Relaxed surfaces of HfScCu2As3 (R3m)

Miller indices refer to the conventional cell with roughly a = 3.9 Å, c = 28.4 Å. A slab's termination, or an adsorbate's site, needn't be the most stable one. Unless it was free, the lattice is the bulk crystal's, which may come from another functional.

A (0001) slab (6 As, 4 Cu, 2 Hf and 2 Sc atoms), relaxed in r2SCAN with the first 6 atoms held:
14
Lattice="3.9107 0 0 -1.9554 3.3868 0 0 0 32.2803" pbc="T T F"
Hf 1.955 1.129 12.972
As 0 2.258 14.498
Cu 0 0 15.3
Cu 0 2.258 16.981
As 0 0 17.755
Sc 1.955 1.129 19.245
Cu 0 0 7.886
As 1.955 1.129 8.17
Sc 0 2.258 9.742
As 0 0 11.417
As 0 2.258 20.873
Hf 0 0 22.419
Cu 0 2.258 24.089
As 1.955 1.129 24.153

A (01-15) slab (12 As, 8 Cu, 4 Hf and 4 Sc atoms), relaxed in r2SCAN with the first 12 atoms held:
28
Lattice="3.9107 0 0 1.9554 11.0337 0 0 0 25.56" pbc="T T F"
As 3.911 0.291 10.97
Hf 3.911 9.437 11.159
As 1.955 7.521 11.332
Sc 3.911 5.526 11.458
As 1.955 3.668 11.666
Cu 3.911 2.425 12.24
Cu 1.955 10.859 13.32
As 3.911 9.593 13.88
Hf 1.955 7.705 14.069
As 3.911 5.788 14.242
Sc 1.955 3.793 14.368
As 3.911 1.935 14.576
As 1.955 1.805 7.738
Cu 3.911 2.997 8.319
Hf 3.911 0.058 8.436
As 3.911 9.169 8.385
As 3.911 5.415 8.597
Sc 1.955 7.26 8.713
Cu 1.955 4.237 9.313
Cu 1.955 1.674 10.202
Cu 1.955 0.66 15.339
Cu 3.911 9.08 16.247
Hf 3.911 5.933 16.782
As 1.955 7.814 16.921
Sc 3.911 2.144 17.186
As 1.955 4.148 17.228
Cu 1.955 10.197 17.338
As 1.955 0.337 17.763

A (01-18) slab (15 As, 10 Cu, 5 Hf and 5 Sc atoms), relaxed in r2SCAN with the first 9 atoms held:
35
Lattice="3.9107 0 0 0 13.0938 0 0 0 25.8316" pbc="T T F"
As 1.955 9.835 10.975
As 0 12.973 12.404
Sc 1.955 1.736 12.615
Cu 1.955 11.633 12.688
As 0 3.709 12.935
Hf 1.955 5.616 13.193
Cu 1.955 8.859 13.163
As 0 7.499 13.427
As 1.955 10.636 14.857
As 0 4.653 7.364
Sc 1.955 6.409 7.878
Cu 1.955 3.58 7.999
As 0 8.319 8.002
As 0 12 8.132
Hf 1.955 10.142 8.455
Cu 1.955 13.007 8.934
As 1.955 2.145 9.841
Sc 0 4.028 10.102
Cu 0 0.852 10.219
As 1.955 6.007 10.521
Cu 0 11.335 10.528
Hf 0 7.907 10.768
Sc 0 12.486 15.039
As 1.955 1.407 15.297
Cu 0 9.247 15.33
Hf 0 3.356 15.662
Cu 0 6.634 15.675
As 1.955 5.255 15.935
Cu 1.955 7.356 17.081
Sc 1.955 10.293 17.451
Cu 1.955 3.771 17.73
As 0 8.426 17.651
Hf 1.955 0.941 17.825
As 0 12.202 17.897
As 0 2.735 18.45

A (0 1 -1 11) slab (18 As, 12 Cu, 6 Hf and 6 Sc atoms), relaxed in r2SCAN with the first 18 atoms held:
42
Lattice="3.9107 0 0 1.9554 15.6234 0 0 0 27.482" pbc="T T F"
As 1.955 14.053 11.61
Cu 3.911 9.872 11.714
Cu 3.911 12.686 11.68
As 1.955 8.488 11.761
Sc 1.955 0.232 12.11
As 3.911 2.13 12.736
Hf 1.955 3.973 13.289
Cu 1.955 9.994 13.735
As 3.911 11.362 13.665
As 3.911 5.796 13.817
Cu 1.955 7.18 13.769
Sc 1.955 13.163 14.165
As 3.911 15.061 14.791
Hf 3.911 1.281 15.345
As 1.955 8.67 15.721
Cu 3.911 4.488 15.824
Cu 3.911 7.302 15.79
As 1.955 3.104 15.872
As 3.911 3.993 7.378
Cu 1.955 2.826 7.827
Sc 1.955 5.642 8.164
As 3.911 7.515 8.592
Hf 1.955 9.252 9.343
As 1.955 1.086 9.379
As 3.911 11.088 9.468
Cu 3.911 0.031 9.953
Sc 3.911 2.921 9.968
Cu 1.955 12.084 10.222
As 1.955 4.805 10.711
Hf 3.911 6.63 11.252
Sc 3.911 10.459 16.187
As 1.955 12.385 16.774
Cu 1.955 1.426 17.437
Cu 1.955 4.982 17.352
Hf 3.911 14.223 17.466
As 3.911 6.014 17.965
As 3.911 0.482 18.148
Sc 1.955 7.846 18.189
As 3.911 9.653 18.955
Hf 1.955 11.466 19.188
Cu 1.955 14.269 19.56
As 3.911 13.133 20.106
